Relaxed surfaces of BiSm3O6 (Ia-3)

Miller indices refer to the conventional cell with roughly a = 11.0 Å. A slab's termination, or an adsorbate's site, needn't be the most stable one. Unless it was free, the lattice is the bulk crystal's, which may come from another functional.

A (111) slab (16 Bi, 96 O and 48 Sm atoms), relaxed in r2SCAN+rVV10:
160
Lattice="15.4955 0 0 7.7478 13.4195 0 0 0 27.1191" pbc="T T F"
O 15.444 1.991 7.94
O 21.545 12.38 7.94
O 9.497 12.469 7.94
O 3.961 2.025 8.018
O 11.761 2.418 8.018
O 7.521 8.976 8.018
O 7.588 2.276 8.466
O 9.73 5.433 8.466
O 13.214 5.368 8.543
O 5.925 5.71 8.466
O 19.736 8.76 8.543
O 13.537 12.712 8.543
Sm 11.945 0.211 8.654
Sm 1.958 2.969 8.654
Sm 9.756 3.115 8.705
Sm 5.568 3.413 8.705
Sm 7.92 6.891 8.705
Sm 9.34 10.239 8.654
Bi 7.791 0.074 8.802
Bi 3.916 6.635 8.802
Bi 11.536 6.711 8.802
Bi 0 0 8.864
Sm 13.74 3.183 8.931
Sm 21.364 10.307 8.931
Sm 11.382 13.348 8.931
Sm 15.117 6.547 9.221
Sm 17.762 9.818 9.221
Sm 13.607 10.473 9.221
O 17.11 7.636 9.423
O 13.553 8.203 9.423
O 15.823 11 9.423
O 9.961 0.884 9.642
O 3.533 4.351 9.642
O 15.804 4.397 9.559
O 9.749 8.184 9.642
O 11.401 10.954 9.559
O 19.281 11.488 9.559
O 13.368 1.105 10.003
O 2.021 1.29 10.003
O 7.854 11.024 10.003
O 5.906 3.237 10.904
O 9.739 3.496 10.904
O 7.599 6.686 10.904
O 7.486 0.1 10.958
O 11.666 6.433 10.958
O 4.091 6.887 10.958
O 13.507 3.694 11.343
O 21.039 9.85 11.343
O 11.941 13.295 11.343
O 15.201 6.736 11.462
O 17.557 9.796 11.462
O 13.729 10.306 11.462
Sm 9.498 1.315 11.803
Sm 4.137 4.536 11.803
Sm 17.41 7.468 11.802
Sm 9.607 7.568 11.803
Sm 13.258 8.028 11.802
Sm 15.819 11.344 11.802
Bi 15.54 4.353 11.921
Bi 7.748 4.473 11.941
Bi 11.495 11.205 11.921
Bi 19.452 11.282 11.921
Sm 5.826 1.323 12.135
Sm 11.437 4.384 12.135
Sm 5.981 7.713 12.135
Sm 2.205 0.968 12.197
Sm 13.555 1.426 12.197
Sm 7.483 11.026 12.197
O 15.73 2.129 12.519
O 9.474 12.152 12.519
O 21.282 12.559 12.519
O 11.434 2.062 12.841
O 3.816 2.487 12.841
O 17.777 5.417 12.797
O 11.298 8.735 12.797
O 7.993 8.871 12.841
O 17.411 12.687 12.797
O 7.819 2.415 13.036
O 5.93 5.44 13.036
O 9.494 5.564 13.036
O 13.749 7.856 14.083
O 17.313 7.979 14.083
O 15.424 11.004 14.083
O 5.832 0.733 14.322
O 15.25 4.548 14.278
O 11.945 4.684 14.322
O 5.466 8.002 14.322
O 19.427 10.933 14.278
O 11.809 11.358 14.278
O 1.961 0.861 14.6
O 13.769 1.268 14.6
O 7.513 11.291 14.6
Sm 15.76 2.393 14.922
Sm 9.688 11.994 14.922
Sm 21.038 12.452 14.922
Sm 17.262 5.707 14.984
Sm 11.806 9.036 14.984
Sm 17.418 12.096 14.984
Bi 3.792 2.138 15.198
Bi 11.748 2.215 15.198
Bi 15.496 8.946 15.178
Bi 7.703 9.067 15.198
Sm 7.424 2.076 15.317
Sm 9.986 5.392 15.317
Sm 13.636 5.851 15.316
Sm 5.833 5.952 15.317
Sm 19.106 8.883 15.316
Sm 13.745 12.104 15.316
O 9.514 3.113 15.657
O 5.686 3.623 15.657
O 8.042 6.683 15.657
O 11.302 0.124 15.776
O 2.205 3.569 15.776
O 9.737 9.726 15.776
O 19.152 6.533 16.161
O 15.645 6.733 16.215
O 11.577 6.986 16.161
O 13.504 9.924 16.215
O 17.337 10.182 16.215
O 15.757 13.32 16.161
O 15.389 2.395 17.116
O 21.222 12.13 17.116
O 9.875 12.314 17.116
O 13.494 5.235 17.477
O 19.71 9.068 17.477
O 13.283 12.535 17.477
O 3.962 1.931 17.56
O 11.842 2.466 17.56
O 7.439 9.023 17.56
O 7.42 2.42 17.696
O 9.69 5.216 17.696
O 6.133 5.784 17.696
Sm 9.636 2.946 17.898
Sm 5.481 3.601 17.898
Sm 8.126 6.872 17.898
Sm 11.861 0.071 18.188
Sm 1.879 3.112 18.188
Sm 9.503 10.236 18.188
Bi 0 0 18.255
Bi 11.707 6.709 18.317
Bi 19.327 6.784 18.317
Bi 15.452 13.346 18.317
Sm 15.323 6.528 18.414
Sm 17.676 10.006 18.414
Sm 13.488 10.305 18.414
Sm 13.903 3.181 18.465
Sm 21.285 10.45 18.465
Sm 11.298 13.208 18.465
O 9.706 0.708 18.577
O 3.508 4.66 18.577
O 10.029 8.052 18.577
O 17.318 7.709 18.653
O 13.513 7.987 18.653
O 15.656 11.143 18.653
O 15.722 4.443 19.101
O 11.482 11.002 19.101
O 19.282 11.394 19.101
O 1.698 1.04 19.179
O 13.746 0.951 19.179
O 7.799 11.429 19.179

A (110) slab (8 Bi, 48 O and 24 Sm atoms), relaxed in r2SCAN+rVV10 with the first 34 atoms held:
80
Lattice="9.489 0 0 -3.163 8.9463 0 0 0 29.5833" pbc="T T F"
O -0.496 2.349 11.827
Bi 4.745 0 11.926
Bi -1.582 4.473 11.926
O 6.822 6.598 12.024
O 4.185 2.31 12.149
O 7.109 0.072 12.248
Sm 1.78 2.096 12.169
Sm -1.383 7.688 13.62
O 6.822 3.326 13.716
O 4.185 5.748 13.687
O -0.496 5.45 13.815
Sm 8.106 1.399 13.863
O 2.141 3.585 13.911
Sm 1.78 5.872 13.863
O 0.861 0.831 14.009
O 0.861 8.098 14.038
Sm 4.546 3.495 14.106
O 7.187 0.017 15.478
Sm 7.709 4.613 15.557
O -2.38 6.952 15.576
O 3.946 1.922 15.701
Bi 1.582 2.237 15.8
Bi 4.745 6.71 15.8
O -0.783 2.551 15.898
O 2.38 6.467 16.023
Sm 1.78 8.806 16.043
O 5.465 4.456 16.122
Sm 8.106 0.978 17.494
O 2.302 3.642 17.59
O -0.861 5.321 17.561
O 1.022 0.888 17.689
Sm 4.546 3.074 17.737
Sm -1.78 7.548 17.737
O 0.496 7.969 17.785
O 0.907 4.47 7.814
O 4.139 2.471 7.896
Sm 4.494 0.261 8.011
Bi 1.596 2.417 8.074
O 6.86 6.118 8.248
Bi 4.78 6.755 8.186
Sm -1.27 4.35 8.413
O 2.511 7.299 8.397
O -0.539 2.113 8.537
O -0.682 8.943 8.607
Sm 1.804 5.569 9.619
O 4.236 5.454 9.804
O 5.384 8.073 9.753
O 5.466 0.923 9.89
Sm 4.597 3.118 9.949
Sm -1.774 7.542 9.93
O 2.154 3.155 10.049
O 6.869 3.485 10.092
O -0.462 5.625 10.11
Sm 7.738 1.291 10.23
O -0.797 8.871 11.649
O 2.179 6.59 11.708
Sm 4.529 6.866 11.716
O 5.28 7.664 17.94
O 5.799 1.112 17.956
Sm 1.362 5.778 17.957
O 8.502 2.225 19.396
Sm 1.43 2.395 19.414
O 5.616 4.399 19.385
O 2.632 6.869 19.642
Bi 4.689 0.111 19.802
O 3.692 2.22 19.777
Bi -1.55 4.477 19.752
O -2.13 6.861 19.91
O 0.835 4.557 20.034
Sm 4.934 6.628 20.041
O 5.975 1.103 21.195
O 1.054 1.251 21.345
Sm 5.082 3.308 21.282
Sm 8.162 1.432 21.465
Sm 1.823 5.906 21.46
O 5.426 8.129 21.621
O 3.929 5.194 21.678
O 0.446 7.626 21.724
Sm -1.767 8.095 21.697
O 7.31 3.604 21.751

A (111) slab (24 Bi, 144 O and 72 Sm atoms), relaxed in r2SCAN+rVV10 with the first 80 atoms held:
240
Lattice="15.4955 0 0 7.7478 13.4195 0 0 0 33.4451" pbc="T T F"
O 13.705 7.799 14.056
O 17.385 7.969 14.056
O 15.397 11.071 14.056
O 15.174 4.545 14.343
O 19.468 10.868 14.343
O 11.845 11.426 14.343
O 5.664 0.831 14.421
O 11.944 4.49 14.421
O 5.635 8.098 14.421
O 1.985 0.888 14.582
O 13.734 1.275 14.582
O 7.524 11.257 14.582
Sm 15.738 2.377 14.943
Sm 17.19 5.732 14.943
Sm 11.864 9.087 14.943
Sm 9.685 12.021 14.943
Sm 17.432 12.021 14.943
Sm 21.063 12.441 14.943
Bi 3.874 2.237 15.141
Bi 11.622 2.237 15.141
Bi 7.748 8.946 15.141
Bi 15.496 8.946 15.141
Sm 7.505 2.096 15.339
Sm 9.928 5.451 15.339
Sm 5.811 5.872 15.339
Sm 13.559 5.872 15.339
Sm 19.127 8.806 15.339
Sm 13.801 12.161 15.339
O 9.509 3.198 15.7
O 5.763 3.585 15.7
O 7.971 6.636 15.7
O 17.579 3.642 15.861
O 19.146 6.467 15.939
O 11.523 7.025 15.939
O 9.86 9.794 15.861
O 15.817 13.347 15.939
O 19.047 13.403 15.861
O 15.594 6.822 16.226
O 13.606 9.923 16.226
O 17.286 10.094 16.226
O 15.397 2.124 17.219
O 21.453 12.272 17.219
O 9.637 12.443 17.219
O 3.972 1.922 17.506
O 11.845 2.479 17.506
O 7.426 9.019 17.506
O 13.412 5.304 17.584
O 19.691 8.963 17.584
O 13.383 12.572 17.584
O 7.524 2.31 17.745
O 9.733 5.361 17.745
O 5.986 5.748 17.745
Sm 11.864 0.14 18.106
Sm 1.937 3.074 18.106
Sm 9.685 3.074 18.106
Sm 5.568 3.495 18.106
Sm 7.991 6.85 18.106
Sm 9.442 10.205 18.106
Bi 0 0 18.304
Bi 7.748 0 18.304
Bi 3.874 6.71 18.304
Bi 11.622 6.71 18.304
Sm 13.801 3.215 18.502
Sm 15.253 6.57 18.502
Sm 17.675 9.924 18.502
Sm 13.559 10.345 18.502
Sm 21.306 10.345 18.502
Sm 11.379 13.279 18.502
O 17.257 7.671 18.863
O 13.511 8.058 18.863
O 15.719 11.109 18.863
O 9.86 0.848 19.024
O 3.552 4.456 19.024
O 9.831 8.115 19.024
O 15.817 4.401 19.102
O 11.398 10.94 19.102
O 19.271 11.498 19.102
O 13.606 0.977 19.389
O 1.791 1.147 19.389
O 7.846 11.295 19.389
O 15.448 2.023 7.918
O 9.523 12.449 7.918
O 21.515 12.367 7.918
O 3.959 2.029 8.05
O 11.759 2.414 8.05
O 7.525 8.976 8.05
O 7.577 2.279 8.46
O 9.733 5.422 8.46
O 13.236 5.36 8.524
O 5.933 5.718 8.46
O 19.731 8.783 8.524
O 13.519 12.696 8.524
Sm 11.948 0.203 8.675
Sm 1.95 2.971 8.675
Sm 9.744 3.111 8.711
Sm 5.57 3.426 8.711
Sm 7.929 6.883 8.711
Sm 9.346 10.245 8.675
Bi 0 0 8.812
Bi 7.768 0.07 8.795
Bi 3.925 6.657 8.795
Bi 11.551 6.692 8.795
Sm 13.74 3.178 8.94
Sm 21.369 10.311 8.94
Sm 11.378 13.35 8.94
Sm 15.127 6.545 9.209
Sm 17.76 9.828 9.209
Sm 13.6 10.466 9.209
O 17.119 7.639 9.391
O 13.552 8.194 9.391
O 15.816 11.006 9.391
O 9.94 0.881 9.626
O 3.541 4.37 9.626
O 15.808 4.392 9.617
O 9.762 8.168 9.626
O 11.395 10.952 9.617
O 19.283 11.494 9.617
O 13.409 1.075 10
O 1.974 1.27 10
O 7.86 11.075 10
O 5.942 3.275 10.921
O 9.688 3.509 10.921
O 7.613 6.636 10.921
O 7.462 0.094 10.96
O 11.683 6.415 10.96
O 4.098 6.91 10.96
O 13.457 3.669 11.33
O 21.085 9.819 11.33
O 11.945 13.351 11.33
O 15.204 6.765 11.44
O 17.53 9.784 11.44
O 13.752 10.29 11.44
Sm 9.48 1.283 11.784
Sm 4.119 4.568 11.784
Sm 17.407 7.469 11.78
Sm 9.644 7.569 11.784
Sm 13.26 8.029 11.78
Sm 15.819 11.341 11.78
Bi 15.49 4.369 11.948
Bi 11.534 11.24 11.948
Bi 19.462 11.23 11.948
Bi 7.748 4.473 11.976
Sm 2.203 0.979 12.203
Sm 5.817 1.355 12.162
Sm 13.546 1.419 12.203
Sm 11.414 4.36 12.162
Sm 6.012 7.704 12.162
Sm 7.494 11.022 12.203
O 15.725 2.151 12.547
O 9.496 12.146 12.547
O 21.266 12.543 12.547
O 17.699 5.374 12.74
O 11.3 8.825 12.74
O 17.488 12.64 12.74
O 11.408 2.051 12.787
O 3.82 2.515 12.787
O 8.016 8.854 12.787
O 7.82 2.351 13.044
O 5.873 5.471 13.044
O 9.549 5.597 13.044
O 5.946 3.349 20.401
O 9.622 3.475 20.401
O 7.675 6.596 20.401
O 4.195 0.122 20.705
O 7.48 0.093 20.658
O 13.292 3.572 20.705
O 11.675 6.432 20.658
O 4.088 6.895 20.658
O 5.756 9.725 20.705
O 15.266 6.796 20.898
O 17.473 9.823 20.898
O 13.748 10.22 20.898
Sm 17.445 7.527 21.242
Sm 13.292 7.968 21.242
Sm 15.75 11.344 21.242
Sm 9.483 1.242 21.283
Sm 4.082 4.586 21.283
Sm 9.678 7.592 21.283
Bi 7.748 4.473 21.469
Bi 15.501 4.578 21.497
Bi 11.709 11.126 21.497
Bi 19.276 11.135 21.497
Sm 2.235 0.917 21.665
Sm 5.851 1.377 21.661
Sm 13.584 1.477 21.665
Sm 11.377 4.379 21.661
Sm 6.015 7.663 21.661
Sm 7.425 11.025 21.665
O 15.787 2.181 22.005
O 9.491 12.076 22.005
O 21.208 12.581 22.005
O 17.534 5.277 22.115
O 11.298 9.015 22.115
O 17.654 12.547 22.115
O 11.397 2.037 22.485
O 7.883 2.31 22.524
O 3.813 2.531 22.485
O 5.807 5.438 22.524
O 9.553 5.672 22.524
O 8.033 8.852 22.485
O 13.521 7.676 23.445
O 17.582 7.872 23.445
O 15.383 11.291 23.445
O 5.733 0.778 23.819
O 11.955 4.576 23.819
O 15.183 4.554 23.828
O 5.555 8.065 23.819
O 19.456 10.871 23.828
O 11.848 11.413 23.828
O 1.944 0.753 24.054
O 13.872 1.307 24.054
O 7.428 11.36 24.054
Sm 15.864 2.402 24.236
Sm 9.643 11.899 24.236
Sm 20.979 12.538 24.236
Sm 17.251 5.768 24.505
Sm 11.866 9.015 24.505
Sm 17.37 12.055 24.505
Bi 3.945 2.254 24.65
Bi 11.571 2.289 24.65
Bi 7.727 8.876 24.65
Bi 15.496 8.946 24.633
Sm 7.566 2.063 24.734
Sm 9.925 5.521 24.734
Sm 5.752 5.835 24.734
Sm 13.546 5.976 24.77
Sm 19.043 8.743 24.77
Sm 13.898 12.12 24.77
O 11.26 0.163 24.921
O 2.259 3.586 24.921
O 9.724 9.67 24.921
O 9.562 3.228 24.985
O 5.762 3.524 24.985
O 7.919 6.667 24.985
O 19.232 6.532 25.395
O 11.536 6.918 25.395
O 15.718 13.389 25.395
O 15.543 6.924 25.528
O 13.72 9.916 25.528
O 17.223 9.999 25.528
